Relaxed structures from a DFT study of interstitial Zn at the 90° Shockley partial in Si (Fd-3m)

They can include metastable forms and reference structures, such as a clean host or a free molecule. Learned potentials proposed many of the starting structures, and made any amorphous part.

The defect in the dipole's cell (Si576Zn, charge +1, net moment 1 μB), relaxed in r2SCAN:
577
Lattice="18.8602 -18.9094 0.0129 21.0645 18.9094 -0.0214 0 0 15.3992" pbc="T T T"
Si 19.644 -16.149 0.02
Si 21.832 -15.348 0.02
Si 15.075 -12.994 0.015
Si 21.739 -12.991 0.014
Si 17.296 -12.201 0.017
Si 23.923 -12.164 0.013
Si 10.548 -9.868 0.017
Si 17.261 -9.837 0.013
Si 23.895 -9.823 0.008
Si 19.486 -9.054 0.012
Si 19.512 -6.695 0.011
Si 26.115 -6.707 0
Si 28.335 -5.966 0.021
Si 8.259 -5.885 0.01
Si 15.068 -5.897 0.005
Si 21.739 -5.908 0.008
Si 21.833 -3.55 0.009
Si 28.386 -3.618 0.033
Si 15.164 -3.531 0.004
Si 3.683 -2.758 0.021
Si 17.437 -2.757 0.004
Si 24.065 -2.767 0.001
Si 17.73 -0.407 0.012
Si 1.089 0.398 0.031
Si 20.253 2.748 0.005
Si 34.026 2.712 0.014
Si 7.34 2.79 0.002
Si 13.742 2.895 0.016
Si 29.332 3.422 0.043
Si 22.502 3.546 0.004
Si 15.951 3.606 0.006
Si 36.235 3.552 0.006
Si 29.359 5.825 0.02
Si 16.014 5.941 0.009
Si 22.614 5.904 0.003
Si 31.609 6.638 0
Si 18.224 6.711 0.002
Si 24.858 6.679 0.005
Si 24.892 9.046 0.003
Si 11.644 9.062 -0.01
Si 18.248 9.056 0.005
Si 13.848 9.827 0.025
Si 20.456 9.849 -0.001
Si 27.128 9.827 0.013
Si 20.424 12.204 -0.003
Si 27.103 12.203 0.001
Si 16.024 12.937 -0.009
Si 22.633 12.994 -0.004
Si 22.54 15.353 -0.006
Si 18.112 16.134 -0.008
Si 3.353 -0.398 0.082
Si 7.631 0.428 0.072
Si 13.828 12.161 0.057
Si 30.629 -2.867 0.157
Si 13.346 0.613 0.262
Si 31.296 -0.605 0.731
Si 11.133 0.617 1.255
Si 33.481 -0.589 1.734
Si 11.718 -3.425 1.806
Si 10.577 2.868 1.76
Si 16.331 -16.143 1.944
Si 18.532 -15.343 1.946
Si 18.426 -12.987 1.94
Si 25.025 -12.959 1.923
Si 13.901 -12.255 1.939
Si 20.633 -12.197 1.938
Si 13.893 -9.862 1.93
Si 20.597 -9.842 1.933
Si 27.187 -9.819 1.907
Si 16.132 -9.063 1.94
Si 29.407 -9.1 1.927
Si 9.431 -9.043 1.943
Si 22.805 -9.044 1.935
Si 29.403 -6.78 1.937
Si 16.163 -6.687 1.941
Si 22.829 -6.694 1.932
Si 9.434 -6.638 1.93
Si 18.409 -5.909 1.938
Si 25.045 -5.915 1.926
Si 11.686 -5.825 1.869
Si 25.13 -3.563 1.925
Si 4.835 -3.536 1.95
Si 18.509 -3.545 1.941
Si 33.769 -2.901 1.939
Si 20.758 -2.754 1.932
Si 14.054 -2.702 1.908
Si 21.017 -0.401 1.92
Si 27.596 -0.429 1.876
Si 23.279 0.397 1.882
Si 37.721 0.407 1.917
Si 23.609 2.743 1.918
Si 4.078 2.761 1.935
Si 16.963 2.756 1.936
Si 32.746 3.384 1.932
Si 19.188 3.547 1.932
Si 25.903 3.492 1.916
Si 6.229 3.608 1.906
Si 12.711 3.73 1.921
Si 32.725 5.8 1.922
Si 19.295 5.902 1.928
Si 25.985 5.87 1.918
Si 12.734 6.037 1.93
Si 14.948 6.74 1.934
Si 21.518 6.698 1.927
Si 8.343 6.767 1.862
Si 28.267 9.028 1.936
Si 14.954 9.067 1.945
Si 21.555 9.058 1.926
Si 17.153 9.846 1.93
Si 23.78 9.846 1.925
Si 17.121 12.188 1.929
Si 23.756 12.211 1.924
Si 19.313 12.988 1.924
Si 25.98 13.007 1.926
Si 19.217 15.338 1.918
Si 21.402 16.143 1.918
Si 21.09 18.502 1.927
Si 31.595 -6.005 2.019
Si 27.35 -2.797 1.954
Si 7.058 -2.707 1.957
Si 14.525 -0.373 2.009
Si 4.483 0.414 2.002
Si 16.742 0.402 1.961
Si 30.397 2.647 2.026
Si 28.249 6.627 1.958
Si 31.586 -3.677 2.119
Si 6.795 -0.34 2.108
Si 29.837 0.335 2.334
Si 11.231 -0.342 3.462
Si 34.324 0.364 3.738
Si 9.468 3.683 3.695
Si 26.088 -9.071 3.839
Si 12.776 -9.032 3.847
Si 12.791 -6.632 3.825
Si 24.071 -2.761 3.847
Si 10.658 -2.649 3.753
Si 24.287 -0.407 3.82
Si 36.613 -0.414 3.806
Si 1.109 0.406 3.849
Si 26.502 0.386 3.781
Si 34.002 2.72 3.838
Si 13.683 2.783 3.827
Si 22.515 3.543 3.845
Si 36.225 3.541 3.84
Si 22.625 5.906 3.847
Si 9.45 6.008 3.764
Si 24.872 6.684 3.842
Si 24.91 9.06 3.844
Si 20.416 12.194 3.849
Si 27.147 12.251 3.846
Si 22.622 12.985 3.847
Si 22.522 15.341 3.843
Si 18.12 16.144 3.844
Si 19.652 -16.145 3.871
Si 21.837 -15.342 3.872
Si 15.072 -13.005 3.86
Si 21.736 -12.991 3.863
Si 17.294 -12.21 3.863
Si 23.928 -12.195 3.858
Si 10.548 -9.871 3.863
Si 23.889 -9.852 3.856
Si 17.264 -9.846 3.86
Si 19.489 -9.059 3.858
Si 19.518 -6.7 3.857
Si 26.09 -6.744 3.851
Si 28.304 -6.043 3.854
Si 15.052 -5.871 3.864
Si 21.742 -5.906 3.856
Si 8.322 -5.805 3.864
Si 28.328 -3.736 3.866
Si 21.843 -3.551 3.85
Si 34.83 -3.62 3.892
Si 15.122 -3.494 3.87
Si 8.31 -3.389 3.854
Si 3.658 -2.767 3.866
Si 17.415 -2.743 3.867
Si 3.34 -0.406 3.872
Si 17.71 -0.393 3.924
Si 13.427 0.425 3.901
Si 19.977 0.399 3.878
Si 20.265 2.749 3.855
Si 26.987 2.708 3.872
Si 7.296 2.893 3.857
Si 15.899 3.555 3.856
Si 29.358 5.821 3.911
Si 15.991 5.907 3.858
Si 31.61 6.633 3.854
Si 18.206 6.688 3.852
Si 11.642 6.772 3.852
Si 18.237 9.038 3.851
Si 11.639 9.091 3.86
Si 13.856 9.817 3.876
Si 20.445 9.838 3.852
Si 27.15 9.859 3.853
Si 13.843 12.141 3.91
Si 16.025 12.949 3.866
Si 30.46 -2.872 4.04
Si 29.328 3.42 3.974
Si 7.704 0.603 4.124
Si 29.909 -0.625 4.543
Si 9.907 0.607 5.124
Si 27.691 -0.618 5.514
Si 10.445 2.852 5.628
Si 11.708 -3.435 5.739
Si 33.429 -0.434 5.728
Si 37.726 0.402 5.724
Si 8.357 6.748 5.714
Si 16.31 -16.151 5.792
Si 18.516 -15.353 5.795
Si 18.417 -12.995 5.792
Si 25.024 -12.944 5.797
Si 13.944 -12.204 5.785
Si 20.625 -12.206 5.79
Si 20.587 -9.851 5.787
Si 13.916 -9.829 5.771
Si 27.194 -9.829 5.76
Si 22.795 -9.06 5.78
Si 29.398 -9.065 5.794
Si 9.43 -9.048 5.789
Si 16.151 -9.047 5.782
Si 16.179 -6.68 5.778
Si 22.814 -6.714 5.781
Si 29.397 -6.743 5.802
Si 9.433 -6.647 5.785
Si 31.602 -6.005 5.844
Si 18.423 -5.905 5.781
Si 25.024 -5.945 5.775
Si 11.68 -5.832 5.763
Si 4.82 -3.553 5.781
Si 25.084 -3.61 5.777
Si 18.528 -3.547 5.778
Si 27.292 -2.898 5.768
Si 20.778 -2.751 5.778
Si 33.71 -2.797 5.788
Si 7.029 -2.709 5.771
Si 14.014 -2.696 5.818
Si 21.059 -0.402 5.787
Si 4.32 0.408 5.824
Si 16.579 0.409 5.847
Si 23.299 0.406 5.769
Si 4.082 2.772 5.784
Si 16.949 2.75 5.784
Si 23.597 2.755 5.777
Si 19.184 3.541 5.776
Si 25.87 3.53 5.778
Si 32.865 3.515 5.791
Si 6.238 3.63 5.801
Si 12.657 3.584 5.754
Si 12.702 5.929 5.762
Si 19.293 5.899 5.776
Si 25.972 5.896 5.776
Si 32.787 5.887 5.776
Si 14.914 6.697 5.783
Si 21.52 6.689 5.773
Si 28.228 6.665 5.805
Si 14.937 9.037 5.798
Si 21.555 9.05 5.773
Si 28.258 9.05 5.784
Si 17.145 9.814 5.778
Si 23.78 9.834 5.771
Si 17.125 12.155 5.777
Si 23.752 12.199 5.769
Si 19.309 12.985 5.774
Si 25.973 12.992 5.77
Si 19.223 15.342 5.772
Si 21.41 16.146 5.771
Si 21.123 18.51 5.753
Si 31.585 -3.684 5.903
Si 6.528 -0.375 5.884
Si 14.259 -0.334 5.947
Si 30.642 2.684 5.884
Si 31.245 0.379 6.163
Si 9.814 -0.374 7.309
Si 26.767 0.338 7.524
Si 10.408 -2.682 7.596
Si 24.446 -0.41 7.636
Si 34.526 0.373 7.615
Si 9.465 3.676 7.587
Si 9.441 5.999 7.641
Si 19.647 -16.149 7.721
Si 21.834 -15.347 7.721
Si 15.075 -12.994 7.715
Si 21.741 -12.99 7.715
Si 17.296 -12.2 7.717
Si 23.925 -12.161 7.713
Si 10.55 -9.862 7.716
Si 17.263 -9.836 7.713
Si 23.898 -9.819 7.708
Si 12.786 -9.051 7.698
Si 19.488 -9.051 7.711
Si 26.106 -9.038 7.685
Si 12.813 -6.666 7.675
Si 19.517 -6.691 7.711
Si 26.126 -6.699 7.699
Si 8.26 -5.884 7.709
Si 15.069 -5.896 7.705
Si 21.745 -5.902 7.707
Si 28.338 -5.931 7.721
Si 28.385 -3.585 7.728
Si 34.813 -3.635 7.688
Si 8.185 -3.511 7.699
Si 15.165 -3.53 7.703
Si 21.847 -3.543 7.707
Si 3.684 -2.758 7.722
Si 17.439 -2.756 7.703
Si 24.082 -2.752 7.698
Si 17.733 -0.406 7.71
Si 36.735 -0.411 7.669
Si 1.094 0.399 7.739
Si 19.972 0.399 7.691
Si 20.256 2.748 7.704
Si 27.026 2.697 7.661
Si 34.024 2.708 7.715
Si 7.341 2.79 7.702
Si 13.741 2.894 7.716
Si 29.333 3.44 7.736
Si 22.506 3.545 7.702
Si 15.95 3.607 7.706
Si 36.233 3.552 7.707
Si 29.363 5.835 7.716
Si 16.013 5.942 7.708
Si 22.615 5.903 7.701
Si 31.611 6.647 7.699
Si 11.645 6.74 7.682
Si 18.224 6.711 7.702
Si 24.859 6.681 7.702
Si 24.892 9.047 7.701
Si 11.643 9.063 7.69
Si 18.248 9.056 7.706
Si 13.849 9.824 7.725
Si 20.456 9.848 7.699
Si 27.128 9.827 7.712
Si 20.425 12.204 7.699
Si 27.104 12.203 7.701
Si 16.022 12.94 7.691
Si 22.633 12.994 7.696
Si 22.541 15.352 7.696
Si 18.109 16.134 7.692
Si 3.357 -0.399 7.786
Si 7.631 0.427 7.772
Si 13.829 12.156 7.757
Si 30.598 -2.852 7.855
Si 13.344 0.613 7.962
Si 31.15 -0.609 8.341
Si 11.132 0.617 8.955
Si 33.343 -0.605 9.368
Si 11.718 -3.425 9.505
Si 10.577 2.868 9.46
Si 16.33 -16.145 9.644
Si 18.53 -15.343 9.646
Si 18.425 -12.987 9.639
Si 25.025 -12.959 9.623
Si 13.9 -12.253 9.638
Si 20.632 -12.197 9.637
Si 13.893 -9.861 9.63
Si 20.597 -9.841 9.633
Si 27.186 -9.82 9.606
Si 16.133 -9.062 9.639
Si 29.403 -9.097 9.625
Si 9.431 -9.04 9.642
Si 22.805 -9.042 9.634
Si 29.4 -6.777 9.63
Si 16.164 -6.686 9.641
Si 22.831 -6.692 9.631
Si 9.435 -6.636 9.63
Si 18.411 -5.907 9.636
Si 25.047 -5.91 9.623
Si 11.686 -5.824 9.569
Si 25.136 -3.558 9.623
Si 18.513 -3.544 9.639
Si 33.75 -2.895 9.63
Si 20.764 -2.752 9.628
Si 14.054 -2.701 9.607
Si 21.036 -0.4 9.609
Si 27.618 -0.426 9.562
Si 23.307 0.393 9.556
Si 37.714 0.404 9.62
Si 23.616 2.742 9.615
Si 4.079 2.76 9.635
Si 16.963 2.757 9.635
Si 32.74 3.391 9.629
Si 19.189 3.547 9.63
Si 25.909 3.499 9.605
Si 6.229 3.608 9.606
Si 12.711 3.73 9.62
Si 32.724 5.805 9.62
Si 19.295 5.902 9.628
Si 25.987 5.874 9.615
Si 12.734 6.037 9.629
Si 14.948 6.74 9.634
Si 21.519 6.698 9.626
Si 8.342 6.767 9.562
Si 28.267 9.03 9.636
Si 14.954 9.067 9.645
Si 21.555 9.057 9.626
Si 17.153 9.847 9.629
Si 23.78 9.845 9.625
Si 17.12 12.189 9.628
Si 23.757 12.21 9.624
Si 19.311 12.988 9.624
Si 25.981 13.006 9.627
Si 19.216 15.338 9.617
Si 21.401 16.142 9.618
Si 21.086 18.501 9.63
Si 31.592 -6.013 9.719
Si 4.836 -3.537 9.65
Si 27.352 -2.783 9.652
Si 7.059 -2.707 9.657
Si 14.525 -0.373 9.707
Si 4.487 0.414 9.704
Si 16.741 0.403 9.658
Si 30.391 2.66 9.718
Si 28.25 6.631 9.656
Si 31.578 -3.689 9.783
Si 6.797 -0.34 9.809
Si 29.816 0.359 9.977
Si 11.232 -0.342 11.162
Si 34.253 0.339 11.385
Si 26.481 0.415 11.413
Si 9.468 3.684 11.395
Si 26.088 -9.071 11.538
Si 12.776 -9.031 11.546
Si 26.089 -6.743 11.547
Si 12.791 -6.631 11.524
Si 21.842 -3.55 11.55
Si 24.071 -2.761 11.543
Si 10.658 -2.649 11.453
Si 24.279 -0.405 11.518
Si 36.57 -0.418 11.491
Si 1.11 0.405 11.547
Si 33.99 2.705 11.528
Si 13.683 2.783 11.526
Si 22.517 3.543 11.54
Si 36.215 3.533 11.537
Si 22.626 5.906 11.545
Si 9.45 6.008 11.463
Si 24.873 6.684 11.54
Si 24.91 9.06 11.544
Si 20.415 12.193 11.549
Si 27.147 12.251 11.547
Si 22.622 12.984 11.547
Si 22.522 15.34 11.542
Si 18.114 16.146 11.54
Si 19.652 -16.146 11.57
Si 21.836 -15.342 11.571
Si 15.066 -13.011 11.559
Si 21.736 -12.992 11.562
Si 17.29 -12.214 11.562
Si 23.927 -12.195 11.557
Si 10.548 -9.869 11.563
Si 23.889 -9.852 11.554
Si 17.262 -9.849 11.559
Si 19.487 -9.061 11.558
Si 19.517 -6.701 11.556
Si 28.305 -6.043 11.55
Si 15.052 -5.87 11.563
Si 21.741 -5.906 11.554
Si 8.322 -5.805 11.564
Si 28.328 -3.734 11.556
Si 34.824 -3.614 11.577
Si 15.123 -3.493 11.568
Si 8.311 -3.39 11.555
Si 3.658 -2.768 11.565
Si 17.416 -2.743 11.564
Si 3.34 -0.407 11.571
Si 17.713 -0.393 11.618
Si 13.428 0.426 11.6
Si 19.983 0.398 11.566
Si 20.266 2.749 11.552
Si 26.986 2.725 11.569
Si 7.296 2.892 11.557
Si 15.899 3.555 11.556
Si 29.358 5.826 11.612
Si 15.991 5.907 11.558
Si 31.61 6.636 11.553
Si 18.206 6.688 11.551
Si 11.642 6.772 11.55
Si 18.237 9.039 11.55
Si 11.639 9.091 11.556
Si 13.855 9.817 11.577
Si 20.445 9.838 11.551
Si 27.15 9.858 11.554
Si 13.841 12.14 11.608
Si 16.021 12.953 11.563
Si 30.461 -2.866 11.713
Si 29.328 3.427 11.669
Si 7.706 0.603 11.824
Si 29.903 -0.607 12.18
Si 9.908 0.608 12.825
Si 27.613 -0.636 13.156
Si 10.445 2.852 13.328
Si 11.708 -3.435 13.439
Si 33.423 -0.448 13.421
Si 37.708 0.398 13.403
Si 8.356 6.747 13.413
Si 21.112 18.509 13.444
Si 16.305 -16.154 13.487
Si 18.513 -15.356 13.493
Si 18.414 -12.998 13.49
Si 25.023 -12.945 13.496
Si 13.942 -12.207 13.484
Si 20.623 -12.209 13.489
Si 20.584 -9.855 13.486
Si 13.914 -9.831 13.47
Si 27.193 -9.83 13.458
Si 22.792 -9.065 13.479
Si 29.399 -9.072 13.491
Si 9.429 -9.049 13.489
Si 16.15 -9.049 13.481
Si 29.397 -6.751 13.494
Si 16.177 -6.682 13.477
Si 22.807 -6.72 13.481
Si 9.433 -6.647 13.486
Si 25.017 -5.955 13.473
Si 31.599 -6.004 13.542
Si 18.421 -5.907 13.48
Si 11.68 -5.833 13.463
Si 4.82 -3.553 13.481
Si 25.066 -3.622 13.477
Si 18.524 -3.548 13.477
Si 27.279 -2.926 13.465
Si 20.774 -2.753 13.476
Si 33.712 -2.806 13.485
Si 7.028 -2.71 13.471
Si 14.015 -2.696 13.517
Si 21.045 -0.403 13.484
Si 4.321 0.408 13.523
Si 16.582 0.408 13.543
Si 23.278 0.41 13.458
Si 16.95 2.75 13.483
Si 4.081 2.772 13.484
Si 23.59 2.757 13.476
Si 19.185 3.54 13.474
Si 25.863 3.532 13.475
Si 32.866 3.509 13.485
Si 6.237 3.63 13.501
Si 12.658 3.584 13.453
Si 12.703 5.929 13.461
Si 19.293 5.899 13.475
Si 25.97 5.898 13.477
Si 32.784 5.882 13.474
Si 14.914 6.697 13.484
Si 21.52 6.689 13.471
Si 28.228 6.662 13.507
Si 14.936 9.037 13.499
Si 21.555 9.049 13.473
Si 28.258 9.048 13.486
Si 17.144 9.816 13.476
Si 23.78 9.833 13.471
Si 17.123 12.157 13.473
Si 23.752 12.198 13.468
Si 19.308 12.986 13.472
Si 25.973 12.992 13.47
Si 19.22 15.343 13.467
Si 21.408 16.146 13.468
Si 31.583 -3.68 13.577
Si 6.529 -0.375 13.584
Si 14.261 -0.334 13.646
Si 30.639 2.686 13.583
Si 31.233 0.377 13.867
Si 9.814 -0.374 15.009
Zn 29.093 -0.764 15.088
Si 26.656 0.351 15.229
Si 10.408 -2.682 15.296
Si 34.537 0.381 15.297
Si 9.465 3.676 15.287
Si 9.441 5.999 15.341
Si 12.784 -9.055 15.397
Si 26.104 -9.045 15.384
Si 12.812 -6.669 15.374
Si 34.816 -3.637 15.387
Si 8.185 -3.511 15.398
Si 24.364 -0.421 15.35
Si 36.743 -0.411 15.361
Si 19.967 0.399 15.392
Si 27.011 2.702 15.362
Si 11.646 6.739 15.382
